Relaxed structures from a DFT study of Mg on Ru's site at the basal ⟨a⟩ edge dislocation in Ru (P63/mmc)

They can include metastable forms and reference structures, such as a clean host or a free molecule. Learned potentials proposed many of the starting structures, and made any amorphous part.

The defect in the dipole's cell (MgRu743), relaxed in PBEsol with the first 502 atoms held:
744
Lattice="41.8698 0 0 0.0729 25.5336 2.3305 0 0 9.3219" pbc="T T T"
Ru 9.901 5.577 0.554
Ru 4.471 1.298 0.74
Ru 15.733 1.311 0.733
Ru 7.262 1.406 0.698
Ru 10.095 1.443 0.69
Ru 12.938 1.419 0.696
Ru 4.173 5.471 0.749
Ru 16.022 5.474 0.738
Ru 7.103 5.578 0.681
Ru 13.245 5.621 0.669
Ru 21.319 1.009 0.784
Ru 40.768 1.008 0.784
Ru 1.676 1.15 0.764
Ru 18.534 1.159 0.763
Ru 29.698 4.915 0.788
Ru 32.416 4.92 0.789
Ru 26.981 4.971 0.786
Ru 35.134 4.976 0.785
Ru 24.264 5.072 0.781
Ru 37.849 5.077 0.781
Ru 21.541 5.201 0.775
Ru 40.57 5.202 0.775
Ru 1.43 5.335 0.768
Ru 18.815 5.339 0.767
Ru 8.628 3.496 1.405
Ru 11.547 3.532 1.365
Ru 0.19 3.17 1.537
Ru 20.036 3.173 1.536
Ru 2.963 3.311 1.514
Ru 17.249 3.324 1.504
Ru 5.788 3.47 1.456
Ru 14.428 3.473 1.461
Ru 31.063 7.032 1.546
Ru 25.691 7.139 1.548
Ru 28.376 7.061 1.546
Ru 33.751 7.065 1.547
Ru 36.436 7.144 1.549
Ru 23.187 11.537 1.545
Ru 38.963 11.541 1.546
Ru 22.799 3.031 1.552
Ru 39.3 3.033 1.553
Ru 23.013 7.254 1.551
Ru 39.115 7.257 1.551
Ru 20.35 7.39 1.56
Ru 41.782 7.389 1.557
Ru 2.553 7.53 1.575
Ru 17.712 7.539 1.58
Ru 5.15 7.698 1.622
Ru 15.136 7.723 1.636
Ru 20.576 11.691 1.563
Ru 41.578 11.687 1.561
Ru 2.316 11.837 1.58
Ru 17.971 11.848 1.583
Ru 4.92 11.984 1.602
Ru 15.368 11.998 1.605
Ru 7.533 12.089 1.621
Ru 10.146 12.115 1.636
Ru 12.755 12.094 1.623
Ru 20.738 16.004 1.55
Ru 41.43 16 1.55
Ru 2.19 16.139 1.56
Ru 18.112 16.15 1.561
Ru 4.835 16.262 1.568
Ru 7.493 16.35 1.574
Ru 15.468 16.273 1.569
Ru 10.153 16.38 1.577
Ru 12.812 16.356 1.575
Ru 7.663 7.888 1.708
Ru 12.62 7.874 1.74
Ru 10.159 7.818 1.769
Ru 11.422 5.6 2.842
Ru 8.68 5.588 2.918
Ru 8.665 1.425 3.028
Ru 11.523 1.447 3.008
Ru 14.332 1.374 3.049
Ru 5.598 5.536 3.048
Ru 0.287 1.079 3.105
Ru 19.927 1.083 3.104
Ru 3.072 1.224 3.084
Ru 17.135 1.235 3.081
Ru 5.876 1.366 3.051
Ru 28.34 4.937 3.118
Ru 33.775 4.941 3.117
Ru 25.622 5.018 3.114
Ru 36.492 5.023 3.114
Ru 22.904 5.135 3.109
Ru 39.209 5.138 3.109
Ru 0.062 5.268 3.103
Ru 20.179 5.269 3.102
Ru 2.804 5.402 3.094
Ru 17.424 5.408 3.087
Ru 14.637 5.551 3.055
Ru 28.409 9.181 3.082
Ru 31.069 9.156 3.08
Ru 33.728 9.185 3.083
Ru 25.753 9.265 3.088
Ru 36.386 9.271 3.089
Ru 23.11 9.389 3.096
Ru 39.031 9.393 3.096
Ru 20.483 9.535 3.108
Ru 41.662 9.532 3.106
Ru 2.405 9.682 3.123
Ru 17.877 9.694 3.126
Ru 20.646 13.848 3.094
Ru 41.514 13.845 3.095
Ru 2.259 13.991 3.11
Ru 18.035 14.002 3.112
Ru 4.883 14.128 3.126
Ru 15.413 14.139 3.127
Ru 7.516 14.218 3.138
Ru 12.781 14.225 3.141
Ru 10.149 14.255 3.145
Ru 2.106 18.274 3.105
Ru 18.208 18.285 3.106
Ru 4.784 18.389 3.108
Ru 15.529 18.399 3.109
Ru 7.47 18.469 3.11
Ru 10.157 18.503 3.111
Ru 12.845 18.476 3.11
Ru 1.918 22.499 3.104
Ru 18.419 22.509 3.104
Ru 4.67 22.621 3.091
Ru 15.664 22.633 3.09
Ru 7.418 22.709 3.08
Ru 10.166 22.745 3.076
Ru 12.916 22.717 3.08
Ru 4.992 9.849 3.151
Ru 15.295 9.866 3.158
Ru 7.577 9.971 3.202
Ru 10.145 9.992 3.228
Ru 12.716 9.982 3.209
Ru 10.095 3.496 3.707
Ru 12.965 3.523 3.729
Ru 4.374 3.387 3.818
Ru 15.847 3.402 3.819
Ru 7.219 3.535 3.766
Ru 6.004 24.78 3.836
Ru 14.339 24.794 3.835
Ru 8.776 24.852 3.818
Ru 11.563 24.857 3.816
Ru 24.178 2.965 3.89
Ru 37.924 2.969 3.89
Ru 21.42 3.101 3.875
Ru 40.679 3.101 3.876
Ru 1.574 3.241 3.858
Ru 18.645 3.248 3.851
Ru 29.719 7.038 3.877
Ru 32.407 7.041 3.877
Ru 27.032 7.095 3.877
Ru 35.094 7.098 3.878
Ru 24.351 7.192 3.88
Ru 37.776 7.198 3.88
Ru 21.679 7.32 3.885
Ru 40.451 7.322 3.884
Ru 1.236 7.458 3.894
Ru 19.028 7.463 3.896
Ru 3.858 7.61 3.922
Ru 16.419 7.627 3.931
Ru 24.496 11.463 3.868
Ru 21.881 11.614 3.884
Ru 40.271 11.614 3.884
Ru 1.012 11.762 3.901
Ru 19.273 11.769 3.903
Ru 3.618 11.914 3.922
Ru 16.671 11.926 3.925
Ru 6.225 12.043 3.942
Ru 14.065 12.057 3.946
Ru 0.873 16.07 3.886
Ru 19.427 16.079 3.886
Ru 3.511 16.205 3.895
Ru 16.792 16.215 3.895
Ru 6.163 16.311 3.901
Ru 14.141 16.321 3.902
Ru 8.823 16.374 3.906
Ru 11.482 16.376 3.906
Ru 0.649 20.329 3.881
Ru 19.677 20.339 3.882
Ru 3.369 20.455 3.876
Ru 16.955 20.466 3.876
Ru 6.086 20.557 3.871
Ru 8.803 20.618 3.868
Ru 11.521 20.618 3.868
Ru 14.239 20.567 3.871
Ru 0.451 24.524 3.873
Ru 19.899 24.53 3.872
Ru 3.228 24.663 3.855
Ru 17.116 24.674 3.852
Ru 6.408 7.809 3.983
Ru 13.884 7.835 4.021
Ru 8.841 12.116 3.961
Ru 11.449 12.112 3.962
Ru 8.9 7.882 4.086
Ru 11.399 7.853 4.086
Ru 10.269 5.571 5.209
Ru 13.051 5.58 5.301
Ru 21.319 1.009 5.445
Ru 40.768 1.008 5.445
Ru 1.677 1.151 5.426
Ru 18.533 1.158 5.423
Ru 4.471 1.296 5.399
Ru 15.732 1.314 5.398
Ru 7.263 1.408 5.362
Ru 10.099 1.441 5.35
Ru 12.938 1.415 5.354
Ru 29.699 4.918 5.45
Ru 32.417 4.917 5.449
Ru 26.981 4.971 5.446
Ru 35.133 4.976 5.447
Ru 24.264 5.072 5.442
Ru 37.85 5.078 5.442
Ru 21.542 5.2 5.436
Ru 40.57 5.203 5.437
Ru 1.424 5.335 5.429
Ru 18.805 5.34 5.428
Ru 4.2 5.466 5.408
Ru 16.055 5.485 5.403
Ru 6.974 5.611 5.356
Ru 27.08 9.217 5.416
Ru 29.738 9.161 5.411
Ru 32.398 9.161 5.412
Ru 35.058 9.222 5.416
Ru 24.429 9.324 5.422
Ru 37.711 9.328 5.423
Ru 21.794 9.461 5.431
Ru 40.349 9.462 5.431
Ru 1.101 9.605 5.444
Ru 19.177 9.613 5.447
Ru 21.949 13.77 5.415
Ru 40.21 13.77 5.416
Ru 0.951 13.918 5.433
Ru 19.341 13.926 5.434
Ru 3.57 14.062 5.449
Ru 0.77 18.21 5.434
Ru 19.542 18.219 5.433
Ru 3.444 18.335 5.437
Ru 16.87 18.346 5.438
Ru 6.126 18.435 5.439
Ru 14.188 18.442 5.44
Ru 8.813 18.493 5.441
Ru 11.502 18.498 5.441
Ru 0.54 22.431 5.442
Ru 19.799 22.439 5.442
Ru 3.295 22.563 5.428
Ru 17.041 22.574 5.428
Ru 6.044 22.671 5.416
Ru 8.793 22.734 5.408
Ru 11.54 22.739 5.406
Ru 14.29 22.681 5.415
Ru 3.703 9.761 5.466
Ru 16.585 9.782 5.469
Ru 6.28 9.925 5.505
Ru 14.003 9.938 5.516
Ru 16.725 14.076 5.45
Ru 6.198 14.183 5.463
Ru 8.833 14.246 5.474
Ru 14.098 14.19 5.466
Ru 11.465 14.251 5.474
Ru 8.864 9.995 5.552
Ru 11.425 9.997 5.553
Ru 8.654 3.524 6.037
Ru 5.778 3.46 6.131
Ru 11.563 3.492 6.06
Ru 14.411 3.491 6.104
Ru 10.173 24.868 6.145
Ru 22.8 3.03 6.213
Ru 39.301 3.033 6.214
Ru 0.189 3.17 6.199
Ru 20.034 3.174 6.195
Ru 2.968 3.313 6.171
Ru 17.253 3.323 6.17
Ru 31.063 7.032 6.207
Ru 25.691 7.139 6.209
Ru 28.375 7.061 6.207
Ru 33.75 7.065 6.208
Ru 36.436 7.144 6.209
Ru 23.013 7.254 6.212
Ru 39.115 7.258 6.212
Ru 20.35 7.39 6.219
Ru 41.782 7.389 6.219
Ru 2.556 7.528 6.234
Ru 17.717 7.541 6.242
Ru 23.187 11.538 6.206
Ru 38.963 11.541 6.207
Ru 20.576 11.691 6.224
Ru 41.578 11.687 6.222
Ru 2.316 11.837 6.241
Ru 17.971 11.849 6.244
Ru 20.739 16.005 6.21
Ru 41.43 15.999 6.211
Ru 2.19 16.139 6.221
Ru 18.112 16.15 6.222
Ru 4.835 16.262 6.229
Ru 7.493 16.349 6.235
Ru 15.468 16.273 6.23
Ru 10.152 16.38 6.238
Ru 12.812 16.356 6.235
Ru 2.01 20.394 6.209
Ru 18.316 20.404 6.209
Ru 4.727 20.509 6.204
Ru 15.597 20.52 6.204
Ru 7.445 20.594 6.2
Ru 10.162 20.626 6.198
Ru 12.879 20.6 6.2
Ru 21.291 24.456 6.213
Ru 40.931 24.453 6.213
Ru 1.84 24.595 6.194
Ru 18.507 24.604 6.193
Ru 4.617 24.726 6.174
Ru 15.727 24.736 6.174
Ru 7.388 24.823 6.159
Ru 12.949 24.831 6.153
Ru 5.148 7.696 6.282
Ru 15.139 7.734 6.302
Ru 4.92 11.984 6.263
Ru 15.369 11.998 6.266
Ru 7.533 12.088 6.28
Ru 10.145 12.115 6.297
Ru 12.755 12.094 6.286
Ru 10.139 7.82 6.431
Ru 7.669 7.877 6.381
Ru 12.633 7.89 6.387
Ru 8.727 5.606 7.514
Ru 11.46 5.591 7.553
Ru 3.073 1.223 7.745
Ru 17.135 1.237 7.741
Ru 5.872 1.363 7.715
Ru 8.673 1.441 7.674
Ru 11.529 1.432 7.689
Ru 14.325 1.382 7.705
Ru 5.578 5.539 7.727
Ru 14.614 5.551 7.693
Ru 28.409 9.181 7.743
Ru 31.068 9.156 7.74
Ru 33.728 9.184 7.744
Ru 25.753 9.266 7.749
Ru 7.418 22.709 7.742
Ru 10.167 22.744 7.737
Ru 12.915 22.716 7.74
Ru 0.286 1.079 7.766
Ru 19.926 1.083 7.765
Ru 28.34 4.937 7.779
Ru 33.775 4.941 7.779
Ru 25.622 5.018 7.775
Ru 36.492 5.023 7.775
Ru 22.904 5.135 7.77
Ru 39.209 5.138 7.77
Ru 0.06 5.268 7.764
Ru 20.178 5.269 7.763
Ru 2.807 5.401 7.752
Ru 17.427 5.41 7.752
Ru 36.386 9.271 7.75
Ru 23.109 9.389 7.757
Ru 39.031 9.393 7.757
Ru 20.483 9.535 7.768
Ru 41.662 9.532 7.768
Ru 2.405 9.682 7.783
Ru 17.878 9.694 7.788
Ru 4.992 9.846 7.812
Ru 15.296 9.871 7.82
Ru 20.646 13.849 7.755
Ru 41.515 13.844 7.756
Ru 2.259 13.991 7.771
Ru 18.035 14.002 7.772
Ru 4.883 14.127 7.786
Ru 15.413 14.14 7.789
Ru 7.516 14.219 7.8
Ru 12.781 14.225 7.801
Ru 10.149 14.255 7.806
Ru 2.105 18.275 7.767
Ru 18.207 18.285 7.767
Ru 4.785 18.389 7.769
Ru 15.53 18.399 7.77
Ru 7.469 18.47 7.771
Ru 10.158 18.503 7.772
Ru 12.845 18.476 7.771
Ru 1.919 22.499 7.765
Ru 18.419 22.508 7.765
Ru 4.671 22.622 7.751
Ru 15.664 22.633 7.752
Ru 7.572 9.978 7.861
Ru 10.147 9.992 7.889
Ru 12.711 9.979 7.872
Ru 7.233 3.523 8.403
Ru 10.09 3.501 8.373
Ru 12.978 3.547 8.415
Ru 21.419 3.101 8.536
Ru 40.678 3.101 8.538
Ru 1.576 3.241 8.517
Ru 18.647 3.249 8.515
Ru 4.365 3.387 8.488
Ru 15.836 3.402 8.469
Ru 29.719 7.039 8.538
Ru 32.407 7.04 8.538
Ru 27.032 7.094 8.539
Ru 35.094 7.1 8.539
Ru 24.351 7.193 8.541
Ru 37.776 7.197 8.541
Ru 21.679 7.32 8.545
Ru 40.451 7.322 8.545
Ru 24.496 11.464 8.529
Ru 21.881 11.613 8.545
Ru 40.271 11.614 8.545
Ru 0.873 16.071 8.547
Ru 19.428 16.078 8.547
Ru 0.649 20.33 8.542
Ru 19.678 20.338 8.543
Ru 3.37 20.455 8.537
Ru 16.956 20.466 8.537
Ru 6.086 20.557 8.532
Ru 8.803 20.615 8.529
Ru 11.521 20.622 8.529
Ru 14.238 20.566 8.532
Ru 0.45 24.524 8.534
Ru 19.899 24.531 8.533
Ru 3.229 24.663 8.515
Ru 17.116 24.675 8.513
Ru 6.003 24.781 8.498
Ru 8.778 24.85 8.479
Ru 14.338 24.793 8.495
Ru 11.565 24.858 8.479
Ru 24.178 2.964 8.551
Ru 37.923 2.969 8.551
Ru 1.237 7.458 8.554
Ru 19.03 7.463 8.559
Ru 3.858 7.607 8.583
Ru 16.42 7.631 8.595
Ru 1.012 11.762 8.562
Ru 19.273 11.769 8.564
Ru 3.618 11.912 8.583
Ru 16.671 11.928 8.587
Ru 6.224 12.047 8.604
Ru 8.841 12.112 8.62
Ru 11.449 12.118 8.625
Ru 14.064 12.053 8.607
Ru 3.511 16.204 8.556
Ru 16.792 16.216 8.557
Ru 6.163 16.312 8.562
Ru 14.141 16.32 8.564
Ru 8.823 16.373 8.567
Ru 11.483 16.377 8.567
Ru 6.411 7.811 8.66
Ru 13.888 7.837 8.66
Ru 8.905 7.877 8.739
Ru 11.405 7.865 8.753
Ru 27.08 9.218 10.076
Ru 29.738 9.159 10.072
Ru 32.398 9.162 10.073
Ru 35.058 9.221 10.077
Ru 24.429 9.323 10.083
Ru 37.71 9.328 10.084
Ru 21.794 9.461 10.093
Ru 40.349 9.461 10.092
Ru 1.102 9.605 10.105
Ru 19.177 9.613 10.107
Ru 3.701 9.763 10.126
Ru 16.581 9.779 10.133
Ru 21.949 13.771 10.076
Ru 40.21 13.77 10.077
Ru 0.951 13.918 10.094
Ru 19.341 13.926 10.095
Ru 3.57 14.063 10.11
Ru 16.725 14.075 10.112
Ru 6.198 14.181 10.124
Ru 8.833 14.248 10.134
Ru 11.465 14.249 10.136
Ru 14.098 14.192 10.126
Ru 0.77 18.21 10.094
Ru 19.542 18.219 10.095
Ru 3.444 18.335 10.098
Ru 16.87 18.346 10.099
Ru 6.126 18.434 10.101
Ru 14.188 18.444 10.101
Ru 8.813 18.495 10.102
Ru 11.502 18.497 10.102
Ru 0.54 22.431 10.102
Ru 19.8 22.439 10.104
Ru 3.295 22.563 10.089
Ru 17.041 22.575 10.089
Ru 6.044 22.671 10.077
Ru 8.793 22.735 10.068
Ru 11.541 22.739 10.069
Ru 14.289 22.68 10.076
Ru 6.283 9.923 10.167
Ru 14.004 9.938 10.177
Ru 8.863 10.001 10.21
Ru 11.424 9.991 10.218
Ru 4.617 24.724 10.837
Ru 15.725 24.739 10.833
Ru 7.392 24.823 10.816
Ru 12.953 24.833 10.817
Ru 10.167 24.869 10.807
Ru 2.01 20.394 10.87
Ru 18.316 20.404 10.87
Ru 4.728 20.509 10.865
Ru 15.597 20.52 10.865
Ru 7.445 20.593 10.861
Ru 10.162 20.626 10.859
Ru 12.88 20.6 10.861
Ru 21.292 24.456 10.874
Ru 40.932 24.453 10.874
Ru 1.84 24.595 10.855
Ru 18.506 24.604 10.854
Ru 29.662 0.649 0.812
Ru 26.878 0.747 0.806
Ru 32.43 0.655 0.812
Ru 35.219 0.757 0.806
Ru 24.096 0.874 0.796
Ru 37.995 0.878 0.796
Ru 28.436 11.302 1.526
Ru 31.072 11.273 1.522
Ru 33.71 11.306 1.528
Ru 25.806 11.401 1.535
Ru 36.341 11.409 1.538
Ru 31.076 15.499 1.472
Ru 33.656 15.549 1.502
Ru 28.505 15.553 1.494
Ru 25.932 15.69 1.525
Ru 36.227 15.704 1.529
Ru 23.346 15.85 1.541
Ru 38.817 15.853 1.543
Ru 28.309 2.813 1.568
Ru 31.051 2.764 1.571
Ru 33.794 2.82 1.567
Ru 25.557 2.907 1.561
Ru 36.547 2.914 1.562
Ru 31.07 17.571 2.923
Ru 28.623 17.663 3.015
Ru 33.531 17.685 3.009
Ru 31.042 0.637 3.141
Ru 28.277 0.679 3.143
Ru 33.824 0.692 3.141
Ru 25.489 0.805 3.132
Ru 36.605 0.812 3.131
Ru 22.706 0.942 3.12
Ru 39.384 0.943 3.119
Ru 31.057 4.907 3.115
Ru 28.46 13.434 3.054
Ru 31.078 13.391 3.051
Ru 33.694 13.44 3.058
Ru 25.853 13.544 3.065
Ru 36.301 13.553 3.068
Ru 23.252 13.694 3.079
Ru 38.905 13.698 3.082
Ru 26.093 17.837 3.052
Ru 36.072 17.854 3.061
Ru 23.505 18.005 3.088
Ru 38.669 18.008 3.092
Ru 20.869 18.147 3.1
Ru 41.311 18.14 3.101
Ru 23.933 22.228 3.132
Ru 38.282 22.23 3.132
Ru 21.173 22.369 3.116
Ru 41.039 22.365 3.115
Ru 29.572 21.988 3.187
Ru 32.671 21.998 3.197
Ru 26.749 22.095 3.161
Ru 35.48 22.102 3.155
Ru 29.789 15.503 3.813
Ru 32.369 15.511 3.816
Ru 27.217 15.605 3.838
Ru 34.941 15.618 3.845
Ru 29.681 2.784 3.901
Ru 32.421 2.789 3.899
Ru 26.936 2.851 3.894
Ru 35.169 2.859 3.894
Ru 27.12 11.343 3.86
Ru 29.754 11.28 3.853
Ru 32.392 11.282 3.854
Ru 35.027 11.349 3.864
Ru 37.653 11.475 3.873
Ru 24.642 15.771 3.864
Ru 37.518 15.78 3.866
Ru 22.045 15.928 3.877
Ru 40.121 15.927 3.878
Ru 27.878 19.93 3.947
Ru 34.361 19.926 3.947
Ru 25.135 20.073 3.899
Ru 37.066 20.078 3.897
Ru 22.387 20.201 3.889
Ru 39.814 20.198 3.888
Ru 31.115 24.003 3.932
Ru 28.277 24.116 3.92
Ru 33.966 24.131 3.916
Ru 25.463 24.246 3.899
Ru 36.766 24.254 3.9
Ru 22.675 24.388 3.888
Ru 39.551 24.388 3.887
Mg 31.111 19.879 4.022
Ru 29.858 17.59 5.314
Ru 32.306 17.6 5.311
Ru 29.769 13.4 5.383
Ru 32.386 13.403 5.383
Ru 27.154 13.48 5.389
Ru 34.999 13.492 5.393
Ru 24.553 13.619 5.403
Ru 37.602 13.625 5.405
Ru 27.358 17.744 5.351
Ru 34.803 17.766 5.379
Ru 24.809 17.928 5.407
Ru 37.362 17.935 5.413
Ru 22.192 18.077 5.425
Ru 39.987 18.074 5.427
Ru 29.666 0.648 5.476
Ru 26.883 0.739 5.467
Ru 32.431 0.655 5.475
Ru 35.216 0.753 5.466
Ru 24.098 0.873 5.457
Ru 37.995 0.877 5.456
Ru 28.185 22.005 5.511
Ru 34.051 22.022 5.496
Ru 25.329 22.159 5.474
Ru 36.889 22.164 5.475
Ru 22.554 22.298 5.454
Ru 39.659 22.297 5.452
Ru 31.117 21.965 5.58
Ru 28.504 15.54 6.149
Ru 31.081 15.489 6.144
Ru 28.309 2.81 6.227
Ru 31.051 2.775 6.232
Ru 33.794 2.817 6.228
Ru 25.558 2.906 6.221
Ru 36.547 2.914 6.221
Ru 28.436 11.303 6.187
Ru 31.073 11.269 6.185
Ru 33.71 11.309 6.189
Ru 25.806 11.401 6.196
Ru 36.341 11.407 6.199
Ru 33.651 15.555 6.157
Ru 25.931 15.687 6.187
Ru 36.228 15.7 6.19
Ru 23.346 15.85 6.201
Ru 38.817 15.854 6.203
Ru 26.516 20.01 6.25
Ru 35.687 20.017 6.249
Ru 23.749 20.134 6.224
Ru 38.452 20.134 6.224
Ru 21.031 20.269 6.216
Ru 41.168 20.263 6.216
Ru 26.875 24.164 6.237
Ru 35.362 24.176 6.237
Ru 24.067 24.317 6.224
Ru 38.161 24.321 6.224
Ru 32.958 19.859 6.338
Ru 29.699 24.045 6.274
Ru 32.536 24.077 6.251
Ru 29.259 19.832 6.362
Ru 31.042 17.659 7.607
Ru 28.459 13.433 7.717
Ru 31.076 13.395 7.712
Ru 33.693 13.437 7.719
Ru 25.852 13.543 7.726
Ru 36.301 13.554 7.729
Ru 23.252 13.695 7.741
Ru 38.905 13.698 7.743
Ru 28.598 17.63 7.658
Ru 33.55 17.643 7.672
Ru 26.09 17.839 7.717
Ru 36.066 17.855 7.726
Ru 23.503 18.005 7.748
Ru 31.046 0.637 7.806
Ru 28.272 0.686 7.796
Ru 33.822 0.701 7.802
Ru 25.488 0.807 7.792
Ru 36.607 0.817 7.79
Ru 22.705 0.942 7.781
Ru 39.384 0.943 7.781
Ru 31.057 4.903 7.777
Ru 38.672 18.006 7.75
Ru 20.869 18.146 7.761
Ru 41.312 18.141 7.763
Ru 32.625 21.975 7.84
Ru 26.736 22.089 7.819
Ru 35.482 22.094 7.823
Ru 23.941 22.227 7.794
Ru 38.277 22.231 7.79
Ru 21.171 22.369 7.777
Ru 41.038 22.364 7.777
Ru 29.678 21.887 7.881
Ru 27.12 11.346 8.522
Ru 29.755 11.28 8.516
Ru 32.391 11.281 8.516
Ru 35.027 11.353 8.524
Ru 37.653 11.473 8.534
Ru 29.794 15.511 8.47
Ru 32.359 15.517 8.474
Ru 27.212 15.599 8.506
Ru 34.939 15.618 8.51
Ru 24.641 15.77 8.524
Ru 37.519 15.778 8.527
Ru 22.045 15.928 8.538
Ru 40.12 15.927 8.539
Ru 22.387 20.202 8.55
Ru 39.806 20.199 8.549
Ru 22.676 24.388 8.547
Ru 39.549 24.389 8.548
Ru 29.68 2.784 8.561
Ru 32.422 2.789 8.562
Ru 26.935 2.854 8.555
Ru 35.17 2.862 8.555
Ru 27.892 19.934 8.607
Ru 34.215 19.974 8.608
Ru 25.134 20.071 8.564
Ru 37.09 20.07 8.562
Ru 31.121 24.023 8.607
Ru 28.298 24.089 8.573
Ru 33.955 24.12 8.574
Ru 25.464 24.246 8.562
Ru 36.767 24.253 8.56
Ru 31.458 19.873 8.721
Ru 29.867 17.629 9.938
Ru 29.766 13.405 10.041
Ru 32.386 13.411 10.044
Ru 32.291 17.618 9.971
Ru 27.356 17.744 10.022
Ru 34.801 17.76 10.024
Ru 27.155 13.482 10.054
Ru 34.999 13.487 10.054
Ru 24.553 13.619 10.064
Ru 37.602 13.627 10.067
Ru 24.811 17.929 10.067
Ru 37.362 17.939 10.073
Ru 22.191 18.076 10.087
Ru 39.986 18.073 10.089
Ru 25.334 22.16 10.138
Ru 36.887 22.163 10.132
Ru 22.553 22.299 10.114
Ru 39.661 22.298 10.113
Ru 28.155 22.016 10.164
Ru 34.073 22.052 10.171
Ru 31.116 21.886 10.262
Ru 29.268 19.85 10.95
Ru 32.943 19.877 10.944
Ru 26.516 20.008 10.916
Ru 35.689 20.013 10.899
Ru 23.748 20.135 10.884
Ru 38.452 20.136 10.885
Ru 21.031 20.269 10.877
Ru 41.167 20.263 10.876
Ru 29.697 24.061 10.908
Ru 32.53 24.061 10.911
Ru 26.869 24.177 10.898
Ru 35.37 24.193 10.899
Ru 24.067 24.317 10.885
Ru 38.159 24.321 10.884
